Relaxed structures from a DFT study of interstitial Na at the single Shockley stacking fault (3,1) on (0001) in SiC (P63mc); 4H polytype

They can include metastable forms, forms that only their symmetry keeps from distorting, and reference structures, such as a clean host or a free molecule. Many lattices were held, and may come from another functional. Learned potentials proposed many of the starting structures, and made any amorphous part.

A periodic cell with the fault and a point defect at one site (144 C, 1 Na and 144 Si atoms, charge +1), relaxed in r2SCAN:
289
Lattice="9.2277 -5.3276 0 0 10.6552 0 -1.538 -0.8879 30.2142" pbc="T T T"
Na 3.076 1.776 0.916
C 4.618 -2.669 1.889
C 7.685 -2.661 1.889
C 3.077 -0.062 1.905
C -0.017 -0.009 1.892
C 6.172 -0.009 1.892
C 1.484 2.697 1.905
C 4.669 2.696 1.904
C 7.698 2.667 1.889
C -0.003 5.334 1.889
C 6.158 5.334 1.889
C 3.078 5.351 1.892
C 1.537 7.987 1.889
Si 7.685 -4.434 2.524
Si 3.078 -1.808 2.54
Si 6.152 -1.782 2.524
Si 7.697 0.894 2.524
Si -0.028 3.57 2.54
Si 6.182 3.57 2.539
Si 1.533 6.22 2.524
Si 4.623 6.22 2.524
Si 0.003 8.873 2.524
Si 1.483 0.857 2.569
Si 4.672 0.856 2.569
Si 3.077 3.619 2.569
C 7.691 -4.436 4.408
C 3.078 -1.784 4.417
C 6.152 -1.775 4.408
C 1.534 0.886 4.426
C 4.62 0.887 4.426
C 7.691 0.892 4.408
C -0.007 3.558 4.417
C 3.077 3.559 4.426
C 6.161 3.558 4.417
C 1.538 6.216 4.408
C 4.617 6.216 4.408
C 0.003 8.88 4.407
Si 6.153 -3.55 5.047
Si 0.001 7.105 5.047
Si 1.54 -0.897 5.055
Si 4.615 -0.896 5.055
Si 7.685 -0.883 5.051
Si -0.007 1.782 5.055
Si 3.077 1.777 5.05
Si 6.162 1.782 5.055
Si 1.531 4.446 5.055
Si 4.624 4.446 5.055
Si 7.697 4.444 5.051
Si 3.078 7.098 5.051
C 6.153 -3.551 6.934
C 1.539 -0.889 6.938
C 4.614 -0.889 6.938
C 7.687 -0.885 6.936
C -0.001 1.778 6.938
C 3.077 1.777 6.933
C 6.154 1.778 6.938
C 1.537 4.441 6.938
C 4.617 4.441 6.938
C 7.694 4.442 6.937
C 0.001 7.104 6.934
C 3.077 7.101 6.936
Si 7.69 -4.438 7.566
Si 3.077 -1.778 7.566
Si 6.152 -1.776 7.566
Si 1.538 0.888 7.564
Si 4.615 0.888 7.564
Si 7.691 0.889 7.566
Si -0.002 3.554 7.566
Si 3.077 3.553 7.564
Si 6.155 3.554 7.566
Si 1.538 6.217 7.566
Si 4.615 6.216 7.566
Si 0.001 8.879 7.566
C 7.69 -4.439 9.445
C 3.077 -1.776 9.445
C 6.152 -1.776 9.445
C 1.539 0.888 9.444
C 4.614 0.888 9.444
C 7.691 0.889 9.445
C 0 3.553 9.445
C 3.077 3.552 9.444
C 6.153 3.553 9.445
C 1.538 6.216 9.445
C 4.615 6.216 9.445
C 0.001 8.88 9.445
Si 4.615 -2.663 10.079
Si 7.69 -2.663 10.079
Si 0.001 0 10.078
Si 3.077 0 10.078
Si 6.153 0.001 10.078
Si 1.539 2.664 10.078
Si 4.615 2.664 10.078
Si 7.691 2.664 10.079
Si 0.001 5.328 10.079
Si 3.077 5.328 10.078
Si 6.153 5.328 10.079
Si 1.539 7.992 10.079
C 4.614 -2.664 11.967
C 7.69 -2.664 11.967
C 0.001 0 11.966
C 3.076 0 11.966
C 6.152 0 11.966
C 1.538 2.664 11.966
C 4.614 2.664 11.966
C 7.69 2.664 11.967
C 0.001 5.328 11.967
C 3.076 5.328 11.966
C 6.152 5.328 11.967
C 1.539 7.992 11.967
Si 7.69 -4.44 12.591
Si 3.076 -1.776 12.591
Si 6.152 -1.776 12.592
Si 1.538 0.888 12.591
Si 4.614 0.888 12.591
Si 7.69 0.888 12.592
Si 0.001 3.552 12.591
Si 3.076 3.552 12.591
Si 6.152 3.552 12.591
Si 1.539 6.216 12.592
Si 4.614 6.216 12.592
Si 0.001 8.879 12.591
C 7.69 -4.44 14.476
C 3.076 -1.776 14.476
C 6.152 -1.776 14.476
C 1.539 0.888 14.476
C 4.614 0.888 14.476
C 7.69 0.888 14.476
C 0.001 3.552 14.476
C 3.076 3.552 14.476
C 6.152 3.552 14.476
C 1.539 6.215 14.476
C 4.614 6.215 14.476
C 0.001 8.879 14.476
Si 6.152 -3.552 15.1
Si 1.538 -0.888 15.1
Si 4.614 -0.888 15.1
Si 7.69 -0.888 15.1
Si 0.001 1.776 15.1
Si 3.076 1.776 15.1
Si 6.152 1.776 15.1
Si 1.538 4.439 15.1
Si 4.614 4.439 15.1
Si 7.69 4.439 15.1
Si 0 7.103 15.1
Si 3.076 7.103 15.1
C 6.152 -3.552 16.986
C 1.538 -0.888 16.986
C 4.614 -0.889 16.986
C 7.69 -0.889 16.986
C 0 1.775 16.986
C 3.076 1.775 16.986
C 6.152 1.775 16.986
C 1.538 4.439 16.986
C 4.614 4.439 16.986
C 7.69 4.439 16.986
C 0 7.103 16.986
C 3.076 7.103 16.986
Si 4.614 -2.664 17.613
Si 7.69 -2.665 17.613
Si 0 -0.001 17.613
Si 3.076 -0.001 17.613
Si 6.152 -0.001 17.613
Si 1.538 2.663 17.613
Si 4.613 2.663 17.613
Si 7.689 2.663 17.613
Si 0 5.327 17.613
Si 3.076 5.327 17.613
Si 6.152 5.327 17.613
Si 1.538 7.991 17.613
C 4.612 -2.665 19.506
C 7.689 -2.665 19.506
C -0.001 -0.001 19.507
C 3.074 -0.001 19.507
C 6.15 -0.001 19.506
C 1.537 2.662 19.507
C 4.612 2.662 19.506
C 7.689 2.663 19.506
C -0.001 5.326 19.506
C 3.075 5.326 19.506
C 6.151 5.326 19.506
C 1.537 7.99 19.506
Si 6.15 -3.553 20.129
Si 1.537 -0.889 20.13
Si 4.612 -0.889 20.13
Si 7.688 -0.889 20.129
Si -0.001 1.774 20.13
Si 3.075 1.775 20.13
Si 6.15 1.775 20.129
Si 1.537 4.438 20.13
Si 4.613 4.438 20.129
Si 7.689 4.438 20.13
Si -0.001 7.102 20.129
Si 3.074 7.102 20.129
C 6.15 -3.553 22.024
C 1.537 -0.89 22.027
C 4.612 -0.889 22.026
C 7.688 -0.889 22.024
C -0.002 1.775 22.027
C 3.075 1.775 22.027
C 6.151 1.775 22.024
C 1.536 4.438 22.026
C 4.613 4.438 22.024
C 7.689 4.439 22.026
C -0.001 7.102 22.024
C 3.074 7.102 22.024
Si 4.611 -2.666 22.641
Si 7.688 -2.665 22.642
Si -0.001 -0.001 22.643
Si 3.074 -0.001 22.643
Si 6.15 0 22.641
Si 1.537 2.662 22.643
Si 4.613 2.663 22.642
Si 7.689 2.662 22.641
Si -0.002 5.326 22.641
Si 3.075 5.326 22.641
Si 6.151 5.327 22.641
Si 1.537 7.989 22.642
C 4.611 -2.665 24.532
C 7.687 -2.663 24.535
C 0 -0.001 24.536
C 3.075 -0.001 24.536
C 6.151 0.002 24.532
C 1.537 2.663 24.536
C 4.616 2.665 24.535
C 7.691 2.662 24.532
C -0.003 5.325 24.532
C 3.077 5.326 24.532
C 6.152 5.329 24.532
C 1.537 7.988 24.535
Si 7.689 -4.439 25.155
Si 3.075 -1.777 25.155
Si 6.145 -1.773 25.151
Si 1.538 0.887 25.159
Si 4.614 0.888 25.155
Si 7.689 0.887 25.158
Si -0.002 3.551 25.155
Si 3.077 3.551 25.155
Si 6.158 3.555 25.151
Si 1.537 6.208 25.151
Si 4.614 6.215 25.158
Si 0 8.878 25.155
C 6.137 -1.767 27.048
C 6.168 3.561 27.048
C 1.539 6.198 27.047
C 7.69 -4.434 27.057
C 3.073 -1.779 27.057
C 1.539 0.888 27.061
C 4.616 0.893 27.057
C 7.691 0.889 27.06
C -0.004 3.551 27.057
C 3.081 3.551 27.057
C 4.615 6.216 27.06
C 0.004 8.877 27.057
Si 7.669 -2.651 27.643
Si 4.636 2.677 27.643
Si 1.539 7.968 27.643
Si 4.609 -2.664 27.676
Si -0.001 0 27.67
Si 3.078 0 27.67
Si 6.15 0.006 27.676
Si 1.539 2.666 27.67
Si 7.697 2.664 27.676
Si -0.003 5.323 27.676
Si 3.08 5.323 27.676
Si 6.155 5.334 27.676
C 7.613 -2.617 29.533
C 4.693 2.71 29.533
C 1.539 7.902 29.533
C 4.599 -2.662 29.573
C -0.001 0 29.571
C 3.08 -0.001 29.571
C 6.145 0.015 29.573
C 1.54 2.668 29.571
C 7.707 2.666 29.573
C -0.006 5.315 29.573
C 3.085 5.315 29.573
C 6.162 5.342 29.573
Si 1.54 -1.054 30.125
Si -0.143 1.861 30.125
Si 3.221 1.86 30.126
Si 6.124 -3.546 30.209
Si -1.538 -0.888 30.208
Si 4.617 -0.888 30.208
Si 7.672 -0.863 30.209
Si 6.183 1.782 30.209
Si 1.54 4.443 30.208
Si 4.634 4.464 30.209
Si -0.009 7.076 30.209
Si 3.088 7.076 30.209

A periodic cell with the fault and a point defect at one site (144 C, 1 Na and 144 Si atoms, charge +1), relaxed in r2SCAN:
289
Lattice="9.2277 -5.3276 0 0 10.6552 0 -1.538 -0.8879 30.2142" pbc="T T T"
C 6.251 -0.056 1.842
C 9.13 5.271 1.842
C 3.077 5.441 1.842
C 7.7 -2.681 1.879
C 4.626 -2.647 1.879
C 3.077 -0.022 1.863
C 7.682 2.646 1.879
C 1.519 2.675 1.863
C 4.634 2.675 1.863
C 0.021 5.329 1.879
C 6.133 5.329 1.879
C 1.529 8.008 1.879
Si 1.362 0.786 2.427
Si 4.791 0.787 2.428
Si 3.077 3.755 2.428
Si 7.652 -4.444 2.513
Si 3.077 -1.781 2.512
Si 6.176 -1.807 2.513
Si 7.73 0.884 2.513
Si -0.004 3.555 2.512
Si 6.158 3.555 2.512
Si 1.523 6.251 2.513
Si 4.631 6.251 2.513
Si -0.022 8.847 2.513
Na 3.076 1.775 3.162
C 7.683 -4.444 4.399
C 3.077 -1.772 4.403
C 6.16 -1.78 4.399
C 1.51 0.871 4.424
C 4.642 0.872 4.424
C 7.698 0.883 4.399
C 0.004 3.55 4.403
C 6.149 3.55 4.403
C 3.077 3.583 4.423
C 1.539 6.224 4.399
C 4.615 6.224 4.399
C -0.007 8.874 4.399
Si 6.152 -3.552 5.042
Si 1.529 -0.9 5.048
Si 4.624 -0.899 5.048
Si 7.695 -0.891 5.041
Si -0.014 1.773 5.048
Si 6.167 1.773 5.048
Si 7.686 4.437 5.041
Si 1.534 4.453 5.048
Si 4.62 4.453 5.048
Si 0.001 7.103 5.042
Si 3.077 7.109 5.041
Si 3.076 1.776 5.268
C 6.152 -3.552 6.931
C 1.538 -0.89 6.94
C 4.614 -0.89 6.94
C 7.69 -0.889 6.932
C -0.002 1.776 6.94
C 6.154 1.776 6.94
C 1.537 4.44 6.94
C 4.615 4.44 6.94
C 7.69 4.439 6.932
C 0 7.103 6.931
C 3.076 7.103 6.932
C 3.076 1.775 7.056
Si 7.686 -4.442 7.566
Si 3.076 -1.779 7.569
Si 6.155 -1.779 7.566
Si 1.512 0.872 7.602
Si 4.64 0.872 7.602
Si 7.693 0.886 7.566
Si -0.002 3.553 7.569
Si 3.076 3.581 7.602
Si 6.154 3.553 7.569
Si 1.538 6.219 7.566
Si 4.614 6.219 7.566
Si -0.003 8.877 7.566
C 7.688 -4.441 9.448
C 3.076 -1.777 9.45
C 6.154 -1.777 9.448
C 7.691 0.886 9.448
C 0 3.551 9.45
C 6.152 3.551 9.45
C 1.538 6.217 9.448
C 4.613 6.217 9.448
C -0.002 8.878 9.448
C 1.531 0.883 9.469
C 4.621 0.883 9.469
C 3.076 3.559 9.469
Si 4.615 -2.663 10.084
Si 7.69 -2.666 10.085
Si -0.007 -0.005 10.093
Si 3.076 -0.004 10.092
Si 6.159 -0.004 10.093
Si 1.535 2.665 10.092
Si 4.617 2.665 10.092
Si 7.69 2.662 10.085
Si 0.002 5.328 10.085
Si 3.076 5.335 10.093
Si 6.151 5.328 10.085
Si 1.537 7.992 10.085
C 4.615 -2.663 11.972
C 7.69 -2.665 11.972
C -0.003 -0.002 11.977
C 3.076 -0.001 11.976
C 6.155 -0.002 11.977
C 1.537 2.664 11.976
C 4.614 2.664 11.976
C 7.689 2.663 11.972
C 0.001 5.328 11.972
C 3.076 5.331 11.977
C 6.151 5.327 11.972
C 1.537 7.992 11.972
Si 7.688 -4.44 12.601
Si 3.076 -1.777 12.6
Si 6.153 -1.777 12.601
Si 1.537 0.887 12.601
Si 4.615 0.887 12.601
Si 7.691 0.887 12.601
Si -0.001 3.552 12.6
Si 3.076 3.553 12.601
Si 6.153 3.552 12.6
Si 1.537 6.217 12.601
Si 4.614 6.217 12.601
Si -0.001 8.878 12.601
C 7.689 -4.44 14.483
C 3.076 -1.776 14.482
C 6.152 -1.777 14.483
C 1.538 0.888 14.483
C 4.614 0.888 14.483
C 7.691 0.888 14.483
C 0 3.552 14.482
C 3.076 3.552 14.483
C 6.152 3.552 14.482
C 1.538 6.216 14.483
C 4.614 6.216 14.483
C 0 8.879 14.483
Si 6.152 -3.552 15.109
Si 1.538 -0.888 15.108
Si 4.614 -0.888 15.108
Si 7.69 -0.888 15.108
Si 0 1.776 15.108
Si 3.076 1.776 15.108
Si 6.152 1.776 15.108
Si 1.538 4.44 15.108
Si 4.614 4.44 15.108
Si 7.69 4.44 15.108
Si 0 7.103 15.109
Si 3.076 7.103 15.108
C 6.152 -3.551 16.993
C 1.538 -0.888 16.992
C 4.614 -0.888 16.992
C 7.69 -0.888 16.992
C 0 1.776 16.992
C 3.076 1.776 16.992
C 6.152 1.776 16.992
C 1.538 4.44 16.992
C 4.614 4.44 16.992
C 7.69 4.44 16.992
C 0 7.104 16.993
C 3.076 7.104 16.992
Si 4.614 -2.664 17.62
Si 7.69 -2.664 17.62
Si 0 0 17.62
Si 3.076 0 17.62
Si 6.152 0 17.62
Si 1.538 2.664 17.62
Si 4.614 2.664 17.62
Si 7.69 2.664 17.62
Si 0 5.328 17.62
Si 3.076 5.328 17.62
Si 6.152 5.328 17.62
Si 1.538 7.992 17.62
C 4.613 -2.664 19.511
C 7.689 -2.664 19.511
C 0 0 19.511
C 3.075 0 19.511
C 6.151 0 19.511
C 1.537 2.663 19.511
C 4.613 2.664 19.511
C 7.689 2.664 19.511
C -0.001 5.327 19.511
C 3.075 5.327 19.511
C 6.151 5.328 19.511
C 1.537 7.991 19.511
Si 6.151 -3.552 20.136
Si 1.537 -0.888 20.136
Si 4.613 -0.888 20.136
Si 7.689 -0.888 20.136
Si -0.001 1.776 20.136
Si 3.075 1.776 20.136
Si 6.151 1.776 20.136
Si 1.537 4.439 20.135
Si 4.613 4.439 20.136
Si 7.689 4.44 20.136
Si -0.001 7.103 20.136
Si 3.075 7.103 20.136
C 6.151 -3.552 22.028
C 1.537 -0.888 22.029
C 4.612 -0.888 22.028
C 7.689 -0.888 22.028
C -0.001 1.776 22.029
C 3.075 1.776 22.029
C 6.151 1.776 22.028
C 1.537 4.439 22.028
C 4.613 4.439 22.028
C 7.69 4.44 22.028
C -0.001 7.103 22.028
C 3.075 7.103 22.028
Si 4.613 -2.664 22.645
Si 7.689 -2.664 22.646
Si 0 0 22.648
Si 3.075 0 22.648
Si 6.15 0 22.645
Si 1.537 2.663 22.648
Si 4.613 2.664 22.646
Si 7.689 2.664 22.645
Si -0.001 5.327 22.645
Si 3.075 5.327 22.645
Si 6.152 5.328 22.645
Si 1.537 7.991 22.646
C 4.613 -2.664 24.534
C 7.689 -2.664 24.536
C 0 0 24.538
C 3.075 0 24.538
C 6.15 0 24.534
C 1.537 2.663 24.538
C 4.613 2.663 24.536
C 7.69 2.664 24.534
C 0 5.327 24.534
C 3.075 5.327 24.534
C 6.152 5.328 24.534
C 1.537 7.991 24.536
Si 7.689 -4.44 25.159
Si 3.075 -1.776 25.159
Si 6.151 -1.776 25.156
Si 1.538 0.888 25.163
Si 4.613 0.888 25.159
Si 7.689 0.888 25.154
Si -0.001 3.551 25.159
Si 3.076 3.551 25.159
Si 6.152 3.552 25.157
Si 1.537 6.215 25.156
Si 4.613 6.215 25.154
Si 0 8.879 25.159
C 7.69 0.888 27.048
C 4.614 6.216 27.048
C 7.69 -4.439 27.058
C 3.076 -1.776 27.058
C 6.152 -1.775 27.053
C 1.538 0.888 27.066
C 4.615 0.888 27.058
C 0 3.552 27.058
C 3.077 3.552 27.058
C 6.153 3.552 27.053
C 1.539 6.215 27.053
C 0 8.879 27.058
Si 4.616 -2.667 27.664
Si 7.688 -2.662 27.669
Si -0.002 -0.001 27.674
Si 3.079 -0.001 27.674
Si 6.156 0.001 27.664
Si 1.539 2.667 27.674
Si 4.617 2.666 27.669
Si 7.689 2.661 27.664
Si -0.002 5.331 27.664
Si 3.079 5.331 27.664
Si 6.149 5.328 27.664
Si 1.539 7.988 27.669
C 4.62 -2.671 29.557
C 7.687 -2.661 29.561
C -0.006 -0.004 29.575
C 3.085 -0.004 29.575
C 6.163 0.001 29.557
C 1.539 2.673 29.575
C 4.62 2.667 29.561
C 7.687 2.656 29.557
C -0.003 5.336 29.557
C 3.082 5.336 29.557
C 6.144 5.329 29.557
C 1.539 7.987 29.561
Si 6.156 -3.556 30.19
Si 3.08 -3.547 30.19
Si 1.539 -0.899 30.183
Si 4.639 -0.901 30.158
Si -0.008 1.782 30.183
Si 3.087 1.782 30.183
Si 6.151 1.772 30.19
Si -1.531 4.44 30.19
Si 4.61 4.44 30.19
Si 7.667 4.426 30.158
Si 1.54 4.468 30.158
Si -0.001 7.108 30.19

A periodic cell with the fault and a point defect at one site (144 C, 1 Na and 144 Si atoms, charge +1), relaxed in r2SCAN:
289
Lattice="9.2277 -5.3276 0 0 10.6552 0 -1.538 -0.8879 30.2142" pbc="T T T"
Si 4.615 -2.665 0
Si 7.691 -2.665 0
Si 0.001 -0.001 0
Si 3.077 -0.001 0
Si 6.153 -0.001 0
Si 1.539 2.663 0
Si 4.615 2.663 0
Si 7.691 2.663 0
Si 0.001 5.327 0
Si 3.077 5.327 0
Si 6.153 5.327 0
Si 1.539 7.991 0
C 4.614 -2.665 1.891
C 7.69 -2.665 1.891
C 0 -0.001 1.891
C 3.076 -0.001 1.891
C 6.152 -0.001 1.891
C 1.538 2.662 1.891
C 4.614 2.663 1.891
C 7.69 2.663 1.891
C 0 5.326 1.891
C 3.076 5.326 1.891
C 6.152 5.326 1.891
C 1.538 7.99 1.891
Si 7.69 -4.441 2.511
Si 3.076 -1.777 2.51
Si 6.152 -1.777 2.51
Si 1.538 0.887 2.51
Si 4.614 0.887 2.51
Si 7.69 0.887 2.51
Si 0 3.55 2.51
Si 3.076 3.55 2.51
Si 6.152 3.55 2.51
Si 1.538 6.214 2.51
Si 4.614 6.214 2.51
Si 0 8.878 2.511
C 7.689 -4.442 4.398
C 3.074 -1.778 4.397
C 6.151 -1.778 4.397
C 1.536 0.886 4.398
C 4.612 0.886 4.397
C 7.689 0.886 4.397
C -0.001 3.55 4.397
C 3.074 3.55 4.397
C 6.151 3.55 4.397
C 1.537 6.214 4.397
C 4.613 6.214 4.397
C -0.001 8.878 4.398
Si 6.15 -3.554 5.022
Si 1.536 -0.89 5.023
Si 4.612 -0.89 5.021
Si 7.688 -0.89 5.021
Si -0.001 1.774 5.023
Si 3.074 1.774 5.022
Si 6.15 1.774 5.021
Si 1.536 4.438 5.021
Si 4.612 4.437 5.021
Si 7.688 4.438 5.023
Si -0.002 7.102 5.022
Si 3.075 7.102 5.021
C 6.15 -3.554 6.917
C 1.536 -0.89 6.918
C 4.612 -0.891 6.916
C 7.688 -0.89 6.916
C -0.002 1.774 6.918
C 3.074 1.774 6.917
C 6.149 1.774 6.916
C 1.536 4.438 6.916
C 4.612 4.437 6.916
C 7.688 4.437 6.918
C -0.002 7.101 6.917
C 3.075 7.101 6.916
Si 7.688 -4.442 7.534
Si 3.075 -1.779 7.532
Si 6.151 -1.777 7.531
Si 1.536 0.886 7.533
Si 4.612 0.885 7.531
Si 7.687 0.886 7.531
Si 6.149 3.549 7.532
Si -0.002 3.551 7.532
Si 3.073 3.55 7.531
Si 1.537 6.214 7.531
Si 4.612 6.212 7.531
Si -0.002 8.877 7.533
C 7.688 -4.441 9.426
C 3.078 -1.779 9.424
C 6.153 -1.776 9.422
C 1.537 0.886 9.426
C 4.613 0.884 9.422
C 7.687 0.888 9.422
C 6.147 3.548 9.424
C -0.001 3.554 9.424
C 3.073 3.551 9.422
C 1.539 6.215 9.422
C 4.613 6.212 9.422
C -0.001 8.877 9.426
Si 4.62 -2.669 10.04
Si 7.69 -2.663 10.043
Si -0.001 -0.002 10.049
Si 3.077 -0.003 10.043
Si 6.151 -0.002 10.047
Si 1.537 2.665 10.043
Si 4.606 2.658 10.04
Si 7.687 2.662 10.043
Si -0.001 5.334 10.04
Si 3.075 5.326 10.047
Si 6.149 5.325 10.043
Si 1.539 7.989 10.043
C 4.632 -2.674 11.937
C 7.695 -2.659 11.944
C 0 -0.001 11.949
C 3.079 -0.007 11.944
C 6.152 -0.001 11.949
C 1.534 2.669 11.943
C 4.597 2.653 11.937
C 7.683 2.664 11.944
C 0.001 5.347 11.937
C 3.077 5.327 11.949
C 6.149 5.32 11.944
C 1.546 7.992 11.944
Si 3.1 -1.79 12.529
Si 6.129 3.538 12.529
Si 0.001 3.578 12.529
Si 7.686 -4.437 12.554
Si 6.16 -1.775 12.566
Si 1.543 0.89 12.554
Si 4.612 0.881 12.566
Si 7.686 0.893 12.566
Si 3.07 3.552 12.566
Si 1.543 6.221 12.566
Si 4.617 6.209 12.566
Si 0.001 8.873 12.554
C 7.67 -4.428 14.444
C 3.175 -1.832 14.424
C 1.56 0.9 14.444
C 6.056 3.496 14.424
C 0.001 3.664 14.424
C 0.001 8.856 14.444
C 6.172 -1.775 14.464
C 4.607 0.871 14.464
C 7.681 0.904 14.464
C 3.059 3.553 14.464
C 1.55 6.232 14.464
C 4.624 6.199 14.464
Si 1.717 -0.989 15.015
Si 0.002 1.981 15.016
Si 7.513 4.338 15.015
Si 6.148 -3.548 15.096
Si 4.654 -0.892 15.098
Si 7.676 -0.852 15.098
Si 6.131 1.745 15.098
Si 3.083 1.779 15.097
Si 4.577 4.436 15.098
Si 1.555 4.475 15.098
Si 0.002 7.098 15.096
Si 3.1 7.072 15.098
Na 0.001 0 15.744
C 6.157 -3.553 16.989
C 1.567 -0.903 17.01
C 4.623 -0.892 16.985
C 7.692 -0.879 16.985
C 0.002 1.808 17.01
C 3.075 1.775 16.989
C 6.146 1.772 16.985
C 1.54 4.448 16.985
C 4.609 4.436 16.985
C 7.664 4.424 17.01
C 0.002 7.108 16.989
C 3.085 7.1 16.985
Si 4.621 -2.666 17.627
Si 7.687 -2.65 17.634
Si 3.092 -0.001 17.634
Si 6.154 0 17.627
Si 1.545 2.678 17.635
Si 4.611 2.662 17.626
Si 7.683 2.653 17.634
Si 0.002 5.334 17.626
Si 3.078 5.328 17.627
Si 6.139 5.326 17.634
Si 1.549 7.981 17.634
Si 0.002 0.001 17.852
C 4.616 -2.663 19.517
C 7.691 -2.662 19.525
C 3.079 0.001 19.526
C 6.154 0 19.516
C 1.541 2.665 19.526
C 4.616 2.664 19.517
C 7.692 2.663 19.525
C 0.002 5.328 19.517
C 3.078 5.328 19.516
C 6.152 5.329 19.525
C 1.54 7.991 19.525
C 0.002 0.001 19.639
Si 6.151 -3.55 20.161
Si 1.566 -0.902 20.193
Si 4.619 -0.889 20.157
Si 7.691 -0.884 20.157
Si 0.002 1.806 20.193
Si 3.081 1.778 20.161
Si 6.151 1.774 20.157
Si 1.541 4.444 20.157
Si 4.612 4.439 20.157
Si 7.666 4.425 20.193
Si 0.002 7.101 20.161
Si 3.08 7.102 20.157
C 6.154 -3.552 22.047
C 4.617 -0.889 22.044
C 7.691 -0.886 22.044
C 3.077 1.776 22.047
C 6.152 1.775 22.044
C 1.54 4.441 22.044
C 4.614 4.439 22.044
C 0.002 7.104 22.047
C 3.079 7.102 22.044
C 1.546 -0.892 22.065
C 0.002 1.784 22.065
C 7.685 4.436 22.065
Si 4.615 -2.664 22.675
Si 7.688 -2.659 22.682
Si 0.002 0 22.683
Si 3.083 0.001 22.682
Si 6.153 0 22.675
Si 1.543 2.668 22.682
Si 4.615 2.664 22.675
Si 7.689 2.658 22.682
Si 0.002 5.328 22.675
Si 3.077 5.328 22.675
Si 6.148 5.329 22.682
Si 1.541 7.986 22.682
C 4.615 -2.664 24.556
C 7.689 -2.663 24.56
C 0.001 0 24.56
C 3.079 0.001 24.56
C 6.153 0 24.555
C 1.541 2.665 24.56
C 4.616 2.664 24.556
C 7.691 2.661 24.56
C 0.001 5.326 24.556
C 3.077 5.327 24.555
C 6.151 5.328 24.56
C 1.54 7.989 24.56
Si 7.69 -4.439 25.191
Si 3.078 -1.776 25.191
Si 6.152 -1.775 25.191
Si 1.541 0.888 25.192
Si 4.617 0.889 25.191
Si 7.691 0.886 25.191
Si 0.001 3.552 25.191
Si 3.079 3.552 25.191
Si 6.153 3.551 25.191
Si 1.539 6.213 25.191
Si 4.614 6.216 25.191
Si 0.001 8.878 25.191
C 7.691 -4.44 27.079
C 3.077 -1.777 27.078
C 6.152 -1.776 27.079
C 1.539 0.887 27.079
C 4.616 0.888 27.079
C 7.691 0.886 27.079
C 0.001 3.551 27.078
C 3.078 3.551 27.079
C 6.153 3.551 27.078
C 1.539 6.214 27.079
C 4.614 6.215 27.079
C 0.001 8.878 27.079
Si 4.614 -2.664 27.703
Si 7.69 -2.664 27.702
Si 0.001 -0.001 27.702
Si 3.077 -0.001 27.702
Si 6.153 -0.001 27.703
Si 1.539 2.663 27.702
Si 4.615 2.663 27.703
Si 7.691 2.663 27.702
Si 0.001 5.326 27.703
Si 3.077 5.327 27.703
Si 6.152 5.327 27.702
Si 1.539 7.99 27.702
C 4.615 -2.665 29.586
C 7.691 -2.665 29.586
C 0.001 -0.001 29.585
C 3.077 -0.001 29.585
C 6.153 -0.001 29.586
C 1.539 2.663 29.585
C 4.615 2.663 29.586
C 7.691 2.663 29.585
C 0.001 5.327 29.586
C 3.077 5.327 29.586
C 6.153 5.327 29.585
C 1.539 7.99 29.585
